Relaxed structures from a DFT study of an adatom of C on free-standing monolayer 1T-SnS2

They can include metastable forms and reference structures, such as a clean host or a free molecule. Learned potentials proposed many of the starting structures, and made any amorphous part.

A slab (CS72Sn36, charge +2), relaxed in r2SCAN+rVV10:
109
Lattice="21.931 0 0 -10.9655 18.9928 0 0 0 19" pbc="T T F"
S 3.782 4.294 7.62
S 14.489 4.294 7.618
S 9.137 13.568 7.62
S 7.333 4.225 7.747
S 10.938 4.225 7.747
S 5.498 7.404 7.747
S 9.136 7.385 7.747
S 12.774 7.404 7.747
S -3.655 10.549 7.747
S -0.002 10.549 7.748
S 7.301 10.527 7.748
S 10.972 10.527 7.747
S -5.483 13.718 7.747
S -1.827 13.716 7.746
S 1.828 13.718 7.749
S -3.656 16.881 7.748
S 0.002 16.882 7.748
S 1.79 1.051 7.831
S 5.48 1.06 7.758
S 9.137 1.063 7.759
S 12.792 1.061 7.757
S 16.484 1.051 7.831
S -0.025 4.185 7.834
S 18.294 4.19 7.829
S -1.829 7.375 7.76
S 1.83 7.38 7.758
S 16.441 7.382 7.756
S 3.661 10.547 7.76
S 14.612 10.547 7.759
S 5.489 13.715 7.759
S 12.786 13.714 7.758
S -7.318 16.886 7.76
S 3.665 16.887 7.761
S 7.328 16.919 7.835
S 10.95 16.913 7.831
S 20.096 1.056 8.163
Sn 2.033 3.282 8.967
Sn 16.239 3.285 8.964
Sn 9.14 15.587 8.967
Sn 5.541 3.167 9.209
Sn 9.136 3.166 9.237
Sn 12.732 3.169 9.208
Sn 7.321 6.337 9.22
Sn 10.951 6.337 9.22
Sn -3.67 6.384 9.245
Sn 0.009 6.381 9.247
Sn 3.686 6.379 9.208
Sn 14.586 6.381 9.207
Sn -5.483 9.518 9.221
Sn -1.829 9.513 9.22
Sn 1.825 9.517 9.222
Sn 5.482 9.495 9.237
Sn 9.136 9.482 9.221
Sn 12.791 9.495 9.236
Sn 7.283 12.608 9.209
Sn 10.992 12.608 9.209
Sn -7.291 12.651 9.221
Sn -3.651 12.664 9.214
Sn -0.006 12.664 9.216
Sn 3.635 12.652 9.223
Sn -9.098 15.79 9.247
Sn -5.467 15.817 9.22
Sn -1.828 15.82 9.215
Sn 1.811 15.818 9.221
Sn 5.443 15.791 9.248
Sn -7.26 18.974 9.248
Sn -3.638 18.979 9.222
Sn -0.019 18.98 9.222
Sn 3.602 18.977 9.245
Sn -1.834 3.281 9.416
Sn -10.866 18.933 9.42
Sn 7.207 18.937 9.417
S 3.596 2.156 10.634
S 14.679 2.158 10.632
S 1.836 5.199 10.633
S 16.434 5.201 10.632
S 7.381 14.8 10.634
S 10.895 14.798 10.634
S 7.305 2.106 10.701
S 10.97 2.107 10.701
S 5.472 5.269 10.668
S 9.136 5.278 10.696
S 12.8 5.27 10.667
S 3.648 8.437 10.701
S 7.311 8.439 10.696
S 10.961 8.439 10.696
S 14.624 8.438 10.7
S -3.672 8.464 10.7
S 0.013 8.463 10.7
S -5.479 11.608 10.692
S -1.828 11.609 10.688
S 1.822 11.609 10.693
S 5.481 11.612 10.702
S 9.137 11.616 10.668
S 12.792 11.611 10.701
S -7.297 14.745 10.7
S 3.642 14.747 10.701
S -3.652 14.769 10.688
S -0.003 14.77 10.689
S -5.454 17.937 10.701
S -1.827 17.931 10.692
S 1.799 17.939 10.701
S -1.833 5.439 10.77
S -8.99 17.85 10.773
S 5.341 17.858 10.77
S -0.354 1.914 11.227
S 18.609 1.914 11.218
S 9.129 18.337 11.226
C 20.093 1.058 11.382

A slab (CS72Sn36, charge +2, net moment 2 μB), relaxed in r2SCAN+rVV10:
109
Lattice="21.931 0 0 -10.9655 18.9928 0 0 0 19" pbc="T T F"
S 3.782 4.293 7.7
S 14.494 4.293 7.7
S 1.809 1.06 7.835
S 5.492 1.058 7.842
S 12.784 1.058 7.842
S 16.467 1.06 7.835
S -0.011 4.189 7.824
S 7.338 4.233 7.842
S 10.938 4.233 7.842
S 18.287 4.189 7.824
S -1.828 7.37 7.835
S 1.836 7.384 7.836
S 5.506 7.414 7.846
S 12.77 7.414 7.846
S 16.44 7.384 7.836
S 9.138 13.668 7.846
S 9.138 1.06 7.861
S 9.138 7.402 7.861
S -3.656 10.543 7.857
S 0.001 10.543 7.857
S 3.659 10.547 7.87
S 14.617 10.548 7.87
S 7.313 10.555 7.881
S 10.963 10.555 7.881
S -5.482 13.709 7.866
S -1.828 13.711 7.863
S 1.827 13.708 7.865
S 5.482 13.703 7.875
S 12.794 13.703 7.875
S -7.311 16.88 7.863
S -3.652 16.879 7.861
S -0.003 16.879 7.861
S 3.656 16.879 7.862
S 7.277 16.891 7.859
S 11 16.891 7.86
S 20.104 1.05 8
Sn 2.026 3.271 9.038
Sn 16.25 3.271 9.038
Sn 5.543 3.168 9.291
Sn 9.138 3.169 9.332
Sn 12.733 3.169 9.29
Sn -1.827 3.251 9.293
Sn 7.324 6.344 9.324
Sn 10.952 6.344 9.324
Sn -3.669 6.369 9.3
Sn 0.013 6.369 9.3
Sn 3.69 6.377 9.288
Sn 14.586 6.377 9.288
Sn -5.483 9.51 9.325
Sn -1.828 9.506 9.32
Sn 1.828 9.51 9.325
Sn 5.487 9.504 9.346
Sn 12.789 9.504 9.346
Sn -7.295 12.652 9.341
Sn -3.65 12.66 9.331
Sn -0.005 12.66 9.331
Sn 3.64 12.652 9.341
Sn 9.138 15.699 9.261
Sn -9.103 15.787 9.346
Sn -5.464 15.815 9.332
Sn -1.827 15.818 9.332
Sn 1.81 15.815 9.332
Sn 5.448 15.787 9.345
Sn -10.863 18.921 9.297
Sn 7.208 18.921 9.296
Sn -7.255 18.974 9.321
Sn -3.637 18.98 9.326
Sn -0.018 18.98 9.326
Sn 3.6 18.974 9.32
Sn 9.138 9.499 9.352
Sn 7.292 12.637 9.358
Sn 10.984 12.637 9.359
S 3.596 2.148 10.701
S 14.681 2.148 10.701
S 1.82 5.187 10.695
S 16.455 5.187 10.695
S 7.301 2.109 10.794
S 10.976 2.109 10.794
S -1.828 5.293 10.767
S 5.464 5.264 10.756
S 9.138 5.275 10.796
S 12.812 5.264 10.756
S -3.659 8.425 10.788
S 0.004 8.425 10.787
S 3.639 8.419 10.797
S 7.307 8.434 10.81
S 10.969 8.434 10.81
S 14.637 8.42 10.797
S -5.473 11.598 10.805
S -1.827 11.595 10.798
S 1.818 11.598 10.805
S 5.469 11.601 10.822
S 9.138 11.615 10.819
S 12.807 11.601 10.822
S -7.293 14.767 10.812
S -3.649 14.768 10.803
S -0.005 14.768 10.803
S 3.638 14.767 10.812
S 7.284 14.769 10.813
S 10.992 14.769 10.813
S -9.09 17.935 10.799
S -5.469 17.949 10.802
S -1.827 17.935 10.802
S 1.814 17.949 10.802
S 5.435 17.934 10.799
S -0.332 1.914 11.095
S 18.607 1.914 11.095
S 9.138 18.286 11.06
C 20.103 1.04 11.3

A slab (CS72Sn36), relaxed in r2SCAN+rVV10:
109
Lattice="21.931 0 0 -10.9655 18.9928 0 0 0 19" pbc="T T F"
S 1.942 1.131 7.607
S 5.515 1.063 7.713
S 9.157 1.051 7.743
S 3.658 4.247 7.738
S 7.312 4.226 7.73
S 10.967 4.211 7.731
S 14.614 4.208 7.732
S 18.287 4.232 7.745
S -1.822 7.396 7.735
S 9.125 7.389 7.731
S 12.782 7.383 7.693
S 16.454 7.396 7.693
S -3.643 10.563 7.712
S 10.944 10.551 7.724
S 14.624 10.56 7.685
S -5.476 13.721 7.706
S -1.81 13.725 7.744
S 12.782 13.72 7.723
S -7.322 16.881 7.722
S -3.641 16.887 7.73
S 12.821 1.035 7.8
S -0.021 4.223 7.769
S 1.828 7.393 7.76
S 5.476 7.395 7.757
S 0.011 10.564 7.756
S 3.652 10.567 7.792
S 7.294 10.566 7.79
S 1.843 13.729 7.813
S 0.025 16.879 7.785
S 10.907 16.884 7.845
S 16.482 1.006 7.904
S 20.061 1.038 7.867
S 9.109 13.726 7.854
S 5.484 13.751 7.892
S 3.696 16.878 7.906
S 7.331 16.915 8.097
Sn 0.177 0.117 8.955
Sn 3.707 0.001 9.166
Sn 7.327 0.002 9.198
Sn 10.965 0.002 9.24
Sn 1.839 3.211 9.208
Sn 5.492 3.174 9.192
Sn 9.139 3.167 9.202
Sn 12.786 3.168 9.224
Sn 16.425 3.216 9.234
Sn -3.663 6.346 9.187
Sn -0.006 6.347 9.218
Sn 3.654 6.34 9.225
Sn 7.309 6.33 9.209
Sn 10.962 6.329 9.183
Sn 14.615 6.352 9.161
Sn -5.483 9.504 9.157
Sn -1.829 9.505 9.199
Sn 1.822 9.501 9.235
Sn 5.469 9.483 9.246
Sn 9.134 9.484 9.218
Sn 12.801 9.489 9.156
Sn 10.99 12.62 9.225
Sn -7.306 12.661 9.164
Sn -3.652 12.666 9.183
Sn -0.001 12.666 9.236
Sn -5.473 15.824 9.177
Sn -1.823 15.828 9.215
Sn 12.797 15.81 9.218
Sn 20.076 3.189 9.27
Sn 7.277 12.618 9.326
Sn 3.647 12.659 9.297
Sn 1.825 15.829 9.3
Sn 14.605 0.005 9.352
Sn 9.115 15.682 9.425
Sn 18.213 0.082 9.539
Sn 5.472 15.824 9.453
S 0.02 2.037 10.639
S 3.662 2.102 10.639
S 12.789 5.301 10.648
S 10.98 8.432 10.646
S -3.667 8.457 10.646
S 14.619 8.455 10.623
S -5.486 11.61 10.633
S 12.829 11.561 10.642
S -7.285 14.776 10.648
S -9.166 17.995 10.603
S 7.305 2.112 10.662
S 10.946 2.126 10.687
S 14.584 2.164 10.732
S -1.823 5.316 10.691
S 1.826 5.278 10.694
S 5.484 5.267 10.675
S 9.139 5.276 10.662
S 16.409 5.36 10.655
S -0.01 8.45 10.685
S 3.64 8.421 10.705
S 7.314 8.42 10.689
S -1.844 11.609 10.672
S 1.803 11.592 10.723
S 9.161 11.563 10.714
S -3.661 14.773 10.658
S -0.031 14.768 10.717
S -5.484 17.941 10.654
S -1.849 17.94 10.685
S 18.185 2.349 10.783
S 5.454 11.539 10.76
S 11.131 14.624 10.758
S 3.603 14.741 10.815
S 1.772 17.95 10.764
S 7.237 14.624 10.89
S 5.368 17.94 10.923
C 8.739 18.751 11.13
S 9.472 17.372 11.393

A slab (CS72Sn36, net moment 2 μB), relaxed in r2SCAN+rVV10:
109
Lattice="21.931 0 0 -10.9655 18.9928 0 0 0 19" pbc="T T F"
S 1.884 0.991 7.847
S 16.384 0.992 7.85
S 9.134 13.563 7.754
S 7.308 16.856 7.817
S 10.96 16.857 7.815
S 5.505 1.065 7.918
S 9.136 1.053 7.924
S 12.765 1.064 7.923
S 20.1 1.065 7.903
S -0.007 4.325 7.888
S 18.275 4.325 7.888
S -1.83 7.427 7.948
S 3.656 10.549 7.932
S 7.299 10.506 7.91
S 10.971 10.505 7.908
S 14.614 10.548 7.929
S -3.667 10.565 7.926
S 0.007 10.565 7.927
S -5.483 13.707 7.902
S -1.829 13.717 7.905
S 1.823 13.708 7.907
S 5.477 13.695 7.882
S 12.793 13.694 7.877
S -7.296 16.872 7.881
S -3.647 16.883 7.898
S -0.011 16.883 7.902
S 3.636 16.872 7.887
S 3.66 4.226 7.986
S 7.301 4.217 7.964
S 10.969 4.217 7.965
S 14.608 4.226 7.986
S 1.846 7.41 7.952
S 5.476 7.366 7.966
S 9.135 7.359 7.953
S 12.794 7.366 7.966
S 16.424 7.41 7.952
Sn 9.135 15.626 9.074
Sn -1.831 3.321 9.238
Sn -10.871 18.959 9.212
Sn 7.209 18.96 9.213
Sn 7.284 12.613 9.339
Sn 10.987 12.613 9.336
Sn -9.105 15.802 9.331
Sn 5.444 15.803 9.336
Sn 5.491 3.15 9.443
Sn 1.866 3.199 9.442
Sn 9.135 3.154 9.416
Sn 12.779 3.15 9.446
Sn 16.403 3.2 9.44
Sn 7.305 6.317 9.436
Sn 10.965 6.317 9.436
Sn -3.67 6.384 9.421
Sn 0.009 6.383 9.42
Sn -5.485 9.51 9.409
Sn -1.83 9.521 9.402
Sn 1.824 9.51 9.411
Sn 5.474 9.483 9.41
Sn 9.135 9.468 9.393
Sn 12.796 9.483 9.409
Sn -7.3 12.653 9.373
Sn -3.654 12.665 9.377
Sn -0.006 12.665 9.38
Sn 3.639 12.653 9.379
Sn -5.473 15.819 9.357
Sn -1.83 15.825 9.365
Sn 1.813 15.819 9.363
Sn -7.277 18.99 9.367
Sn -3.65 18.986 9.381
Sn -0.011 18.986 9.385
Sn 3.616 18.99 9.373
Sn 3.648 6.345 9.456
Sn 14.621 6.345 9.456
S 7.371 14.805 10.73
S 10.902 14.805 10.727
S 5.497 11.63 10.849
S 9.136 11.628 10.807
S 12.775 11.631 10.846
S -7.331 14.758 10.828
S -3.659 14.769 10.836
S -0.004 14.769 10.839
S 3.671 14.758 10.834
S -9.14 17.897 10.784
S -5.481 17.91 10.835
S -1.831 17.92 10.847
S 1.82 17.911 10.841
S 5.481 17.898 10.788
S 3.751 2.024 10.91
S 14.521 2.027 10.913
S 7.324 2.09 10.878
S 10.945 2.09 10.881
S -1.831 5.319 10.858
S 5.484 5.272 10.907
S 9.135 5.271 10.896
S 12.786 5.273 10.908
S 1.82 5.396 10.931
S 16.45 5.395 10.931
S -3.661 8.484 10.883
S 0 8.484 10.884
S 3.665 8.475 10.894
S 7.316 8.451 10.88
S 10.955 8.451 10.879
S 14.605 8.476 10.892
S -5.49 11.625 10.859
S -1.831 11.633 10.857
S 1.829 11.625 10.862
S -0.313 1.92 10.981
S 18.584 1.921 10.982
S 9.135 18.302 11.01
C 20.101 1.034 11.246

A slab (CS72Sn36), relaxed in r2SCAN+rVV10:
109
Lattice="21.931 0 0 -10.9655 18.9928 0 0 0 19" pbc="T T F"
S 5.595 1.122 7.608
S 9.171 1.057 7.716
S 0.009 4.225 7.741
S 7.315 4.241 7.736
S 10.968 4.22 7.734
S 14.621 4.205 7.736
S 18.267 4.201 7.734
S -1.825 7.392 7.689
S 1.832 7.392 7.729
S 12.78 7.384 7.736
S 16.435 7.378 7.695
S 14.598 10.546 7.73
S -3.655 10.556 7.687
S 0.011 10.559 7.711
S -5.496 13.715 7.729
S -1.822 13.717 7.71
S 1.845 13.721 7.75
S -3.668 16.874 7.727
S 0.014 16.882 7.737
S 12.813 1.045 7.751
S 16.475 1.028 7.808
S 3.633 4.217 7.763
S 5.484 7.389 7.756
S 9.131 7.391 7.758
S 3.666 10.562 7.756
S 7.307 10.564 7.795
S 10.948 10.561 7.796
S 5.499 13.725 7.821
S 3.68 16.874 7.795
S 1.786 1.032 7.867
S 20.136 0.999 7.907
S 9.139 13.746 7.9
S 12.762 13.72 7.86
S -7.371 16.877 7.851
S 7.35 16.872 7.915
S 10.985 16.907 8.102
Sn 3.83 0.111 8.96
Sn -1.851 3.211 9.235
Sn 5.493 3.206 9.202
Sn 9.147 3.169 9.194
Sn 12.794 3.161 9.208
Sn 16.441 3.163 9.229
Sn -3.661 6.346 9.16
Sn -0.009 6.341 9.181
Sn 3.648 6.341 9.211
Sn 7.309 6.335 9.223
Sn 10.964 6.324 9.212
Sn 14.617 6.324 9.187
Sn -5.475 9.483 9.159
Sn -1.829 9.498 9.155
Sn 1.825 9.5 9.195
Sn 5.476 9.495 9.234
Sn 12.788 9.478 9.224
Sn 14.644 12.614 9.231
Sn -3.652 12.656 9.168
Sn 0.002 12.661 9.186
Sn 3.653 12.66 9.241
Sn -5.481 15.805 9.223
Sn -1.819 15.819 9.183
Sn 1.831 15.823 9.224
Sn -3.604 18.989 9.168
Sn 0.016 18.99 9.205
Sn 1.799 3.184 9.266
Sn 9.123 9.477 9.25
Sn 10.931 12.612 9.334
Sn 7.301 12.653 9.304
Sn 5.48 15.824 9.311
Sn 3.655 18.989 9.25
Sn 18.26 0 9.359
Sn 12.768 15.675 9.43
Sn 21.869 0.076 9.541
Sn 9.126 15.818 9.461
S 3.675 2.035 10.637
S 7.314 2.099 10.638
S -3.656 8.449 10.623
S -0.012 8.451 10.642
S -5.447 11.555 10.647
S -1.831 11.603 10.634
S -5.512 17.992 10.607
S 10.958 2.108 10.667
S 14.601 2.122 10.694
S 18.24 2.159 10.737
S 1.831 5.311 10.684
S 5.479 5.273 10.689
S 9.137 5.262 10.675
S 12.794 5.272 10.666
S 16.445 5.296 10.651
S -1.866 5.356 10.653
S 3.644 8.442 10.681
S 7.293 8.414 10.705
S 10.968 8.414 10.694
S 14.635 8.426 10.65
S 1.809 11.601 10.673
S 5.457 11.584 10.727
S 12.816 11.557 10.72
S -3.631 14.77 10.654
S -0.008 14.766 10.664
S 3.623 14.761 10.725
S -1.831 17.936 10.659
S 1.805 17.935 10.694
S -0.09 2.345 10.783
S 9.108 11.532 10.766
S -7.147 14.62 10.764
S 7.258 14.735 10.824
S 5.428 17.945 10.773
S 10.892 14.618 10.897
S 9.026 17.936 10.929
C -9.526 18.749 11.122
S -8.795 17.37 11.392

A slab (CS72Sn36, charge +1, net moment 1 μB), relaxed in r2SCAN+rVV10:
109
Lattice="21.931 0 0 -10.9655 18.9928 0 0 0 19" pbc="T T F"
S 5.581 1.118 7.53
S 9.162 1.056 7.636
S 7.314 4.238 7.646
S 10.965 4.217 7.643
S 14.617 4.206 7.642
S 18.263 4.213 7.637
S -1.824 7.394 7.613
S 1.834 7.394 7.649
S 12.781 7.374 7.635
S 16.44 7.375 7.607
S 14.61 10.524 7.613
S -3.653 10.558 7.607
S 0.012 10.564 7.636
S -5.494 13.726 7.636
S -1.824 13.726 7.637
S -3.673 16.885 7.648
S 12.805 1.046 7.663
S 16.464 1.036 7.702
S 0.005 4.224 7.655
S 3.64 4.212 7.676
S 5.483 7.391 7.67
S 9.13 7.387 7.662
S 10.946 10.546 7.677
S 3.667 10.567 7.674
S 7.313 10.569 7.701
S 1.845 13.726 7.672
S 5.506 13.734 7.73
S 12.77 13.682 7.694
S 0.008 16.884 7.661
S 3.681 16.879 7.706
S 1.772 1.017 7.78
S 20.114 1.027 7.762
S 9.151 13.758 7.789
S -7.41 16.876 7.788
S 7.361 16.88 7.802
S 11.034 16.92 7.996
Sn 3.828 0.124 8.898
Sn 7.364 0.001 9.091
Sn 10.982 -0.001 9.124
Sn -1.863 3.224 9.131
Sn 5.501 3.217 9.112
Sn 9.149 3.172 9.107
Sn 12.792 3.163 9.119
Sn 16.434 3.171 9.13
Sn -3.663 6.349 9.079
Sn 7.312 6.339 9.132
Sn 10.963 6.321 9.117
Sn 14.617 6.322 9.095
Sn -0.009 6.354 9.101
Sn 3.65 6.353 9.129
Sn -5.472 9.475 9.07
Sn -1.825 9.502 9.08
Sn 1.828 9.508 9.118
Sn 5.479 9.502 9.147
Sn 9.125 9.474 9.15
Sn 12.789 9.464 9.111
Sn 14.649 12.582 9.092
Sn -3.644 12.651 9.087
Sn 0.007 12.663 9.114
Sn -5.463 15.805 9.132
Sn -1.813 15.82 9.112
Sn 1.834 15.826 9.145
Sn 14.616 0.001 9.158
Sn 18.246 0.013 9.233
Sn 1.803 3.206 9.168
Sn 10.937 12.592 9.197
Sn 3.656 12.665 9.159
Sn 7.304 12.656 9.205
Sn 5.481 15.829 9.213
Sn 12.79 15.617 9.251
Sn 9.127 15.824 9.338
Sn 21.844 0.109 9.369
S -3.658 8.451 10.545
S -5.537 17.978 10.53
S 3.655 2.041 10.556
S 7.295 2.098 10.554
S 10.953 2.109 10.584
S 14.606 2.122 10.603
S 18.253 2.157 10.628
S -1.856 5.34 10.569
S 1.829 5.309 10.601
S 5.474 5.272 10.601
S 9.133 5.263 10.587
S 12.792 5.274 10.576
S 16.446 5.294 10.564
S 3.647 8.448 10.6
S 7.299 8.423 10.614
S 10.969 8.42 10.593
S 14.632 8.432 10.555
S -0.009 8.454 10.567
S -5.461 11.571 10.552
S -1.833 11.606 10.561
S 1.815 11.606 10.598
S 5.469 11.595 10.639
S 12.82 11.565 10.592
S -7.223 14.642 10.625
S -3.647 14.768 10.578
S -0.008 14.769 10.592
S 3.637 14.768 10.64
S -1.84 17.934 10.583
S 1.811 17.938 10.612
S -0.079 2.297 10.668
S 9.126 11.555 10.658
S 7.284 14.749 10.721
S 5.449 17.947 10.67
S 10.963 14.661 10.75
S 9.073 17.963 10.788
C -9.594 18.575 10.957
S -8.824 17.318 11.47

A slab (CS72Sn36, charge +2), relaxed in HSE06:
109
Lattice="21.9573 0 0 -10.9787 19.0156 0 0 0 19" pbc="T T F"
S 3.79 4.303 7.594
S 14.502 4.305 7.589
S 9.148 13.582 7.594
S 5.482 1.063 7.74
S 9.147 1.066 7.731
S 12.811 1.064 7.736
S 7.341 4.232 7.719
S 10.951 4.233 7.717
S -1.83 7.379 7.749
S 1.83 7.387 7.741
S 5.504 7.415 7.72
S 9.146 7.397 7.716
S 12.789 7.416 7.717
S 16.463 7.391 7.737
S 7.31 10.542 7.72
S 10.985 10.542 7.719
S -3.658 10.562 7.721
S -0.002 10.561 7.723
S 3.666 10.561 7.733
S 14.63 10.562 7.731
S -5.491 13.737 7.721
S -1.829 13.734 7.718
S 1.832 13.737 7.722
S 5.497 13.737 7.74
S 12.8 13.736 7.74
S -7.333 16.911 7.75
S -3.663 16.903 7.721
S 0.004 16.904 7.721
S 3.674 16.912 7.749
S 16.517 1.053 7.847
S 18.324 4.187 7.846
S 1.777 1.051 7.852
S -0.034 4.18 7.854
S 10.959 16.949 7.851
S 7.343 16.955 7.853
S 20.118 1.06 8.209
Sn 2.049 3.294 8.936
Sn 16.244 3.299 8.93
Sn 9.151 15.594 8.936
Sn 5.553 3.173 9.172
Sn 9.147 3.173 9.192
Sn 12.741 3.176 9.168
Sn 7.33 6.347 9.177
Sn 10.963 6.348 9.176
Sn -3.677 6.393 9.22
Sn 0.011 6.389 9.224
Sn 3.694 6.392 9.172
Sn 14.6 6.395 9.168
Sn -5.49 9.532 9.178
Sn -1.831 9.526 9.18
Sn 1.828 9.53 9.181
Sn 5.49 9.508 9.194
Sn 9.147 9.494 9.177
Sn 12.805 9.508 9.192
Sn 7.29 12.621 9.171
Sn 11.007 12.62 9.172
Sn -7.3 12.668 9.18
Sn -3.655 12.681 9.17
Sn -0.006 12.681 9.171
Sn 3.64 12.668 9.181
Sn -9.11 15.81 9.225
Sn -5.475 15.838 9.18
Sn -1.83 15.841 9.17
Sn 1.815 15.839 9.18
Sn 5.452 15.811 9.223
Sn -7.269 19.001 9.225
Sn -3.642 19.004 9.179
Sn -0.021 19.005 9.178
Sn 3.605 19.005 9.22
Sn -1.839 3.282 9.446
Sn 7.218 18.965 9.444
Sn -10.883 18.959 9.455
S 7.32 2.112 10.644
S 10.977 2.112 10.642
S 3.615 2.17 10.589
S 14.681 2.173 10.583
S 1.854 5.214 10.588
S 16.437 5.217 10.584
S 5.484 5.281 10.612
S 9.147 5.288 10.635
S 12.81 5.282 10.608
S -3.679 8.483 10.648
S 0.015 8.481 10.65
S 3.656 8.454 10.645
S 7.321 8.451 10.636
S 10.974 8.45 10.636
S 14.638 8.455 10.643
S -5.485 11.624 10.633
S -1.831 11.625 10.629
S 1.824 11.625 10.634
S 5.486 11.623 10.645
S 9.148 11.626 10.611
S 12.81 11.621 10.645
S -7.301 14.758 10.65
S -3.656 14.788 10.629
S -0.004 14.789 10.629
S 3.643 14.763 10.649
S 7.391 14.803 10.587
S 10.908 14.799 10.589
S -5.453 17.959 10.649
S -1.83 17.954 10.633
S 1.795 17.962 10.648
S -1.836 5.461 10.743
S -8.986 17.865 10.749
S 5.336 17.876 10.741
S -0.368 1.907 11.249
S 18.639 1.919 11.232
S 9.128 18.375 11.245
C 20.112 1.062 11.411

A slab (CS72Sn36, charge +2, net moment 2 μB), relaxed in HSE06:
109
Lattice="21.9573 0 0 -10.9787 19.0156 0 0 0 19" pbc="T T F"
S 3.806 4.308 7.671
S 14.493 4.308 7.672
S 5.498 1.056 7.846
S 12.801 1.056 7.847
S -0.014 4.174 7.842
S 7.351 4.239 7.831
S 10.948 4.239 7.831
S 18.311 4.174 7.843
S -1.83 7.372 7.833
S 1.835 7.389 7.827
S 5.517 7.431 7.832
S 12.782 7.43 7.832
S 16.463 7.388 7.828
S 1.801 1.069 7.861
S 9.149 1.06 7.863
S 16.497 1.069 7.863
S 9.149 7.42 7.852
S -3.657 10.553 7.855
S -0.002 10.553 7.855
S 3.66 10.561 7.865
S 7.323 10.58 7.886
S 10.975 10.58 7.886
S 14.638 10.561 7.865
S -5.485 13.726 7.87
S -1.829 13.726 7.866
S 1.827 13.726 7.871
S 5.485 13.72 7.89
S 9.149 13.705 7.893
S 12.813 13.72 7.889
S -7.315 16.9 7.882
S -3.656 16.898 7.869
S -0.003 16.898 7.87
S 3.656 16.9 7.883
S 7.264 16.915 7.893
S 11.034 16.916 7.893
S 20.128 1.043 8.042
Sn 2.057 3.289 8.991
Sn 16.241 3.289 8.993
Sn -1.83 3.239 9.316
Sn 5.56 3.174 9.266
Sn 9.149 3.175 9.311
Sn 12.738 3.174 9.267
Sn -3.674 6.372 9.282
Sn 0.015 6.372 9.281
Sn 3.701 6.393 9.256
Sn 7.336 6.357 9.296
Sn 10.962 6.357 9.296
Sn 14.597 6.393 9.256
Sn -5.49 9.522 9.303
Sn -1.83 9.516 9.301
Sn 1.831 9.522 9.303
Sn 5.494 9.52 9.324
Sn 9.149 9.517 9.338
Sn 12.804 9.52 9.324
Sn -7.303 12.667 9.328
Sn -3.654 12.674 9.317
Sn -0.005 12.674 9.317
Sn 3.644 12.667 9.329
Sn 9.149 15.725 9.33
Sn -5.468 15.833 9.325
Sn -1.829 15.835 9.323
Sn 1.809 15.833 9.327
Sn -10.875 18.933 9.32
Sn 7.216 18.933 9.32
Sn -7.26 18.995 9.321
Sn -3.639 19.002 9.316
Sn -0.02 19.002 9.316
Sn 3.601 18.995 9.322
Sn 7.298 12.656 9.368
Sn 11 12.656 9.367
Sn -9.113 15.802 9.354
Sn 5.454 15.802 9.355
S 1.833 5.184 10.645
S 16.466 5.184 10.646
S 3.604 2.168 10.659
S 14.694 2.169 10.661
S -1.829 5.302 10.742
S 5.472 5.274 10.709
S 12.826 5.274 10.71
S 7.314 2.118 10.76
S 10.984 2.118 10.761
S 9.149 5.285 10.755
S -3.664 8.431 10.751
S 0.004 8.431 10.75
S 3.643 8.426 10.755
S 7.314 8.44 10.772
S 10.984 8.441 10.772
S 14.655 8.427 10.756
S -5.476 11.607 10.773
S -1.83 11.603 10.767
S 1.817 11.607 10.773
S 5.463 11.599 10.797
S 9.149 11.617 10.804
S 12.835 11.599 10.797
S -7.286 14.782 10.792
S -3.65 14.784 10.778
S -0.009 14.784 10.779
S 3.627 14.782 10.793
S 7.25 14.753 10.829
S 11.049 14.753 10.829
S -9.087 17.963 10.797
S -5.467 17.974 10.782
S -1.83 17.959 10.778
S 1.808 17.974 10.783
S 5.428 17.963 10.798
S -0.347 1.906 11.122
S 18.645 1.906 11.122
S 9.149 18.325 11.086
C 20.128 1.041 11.329
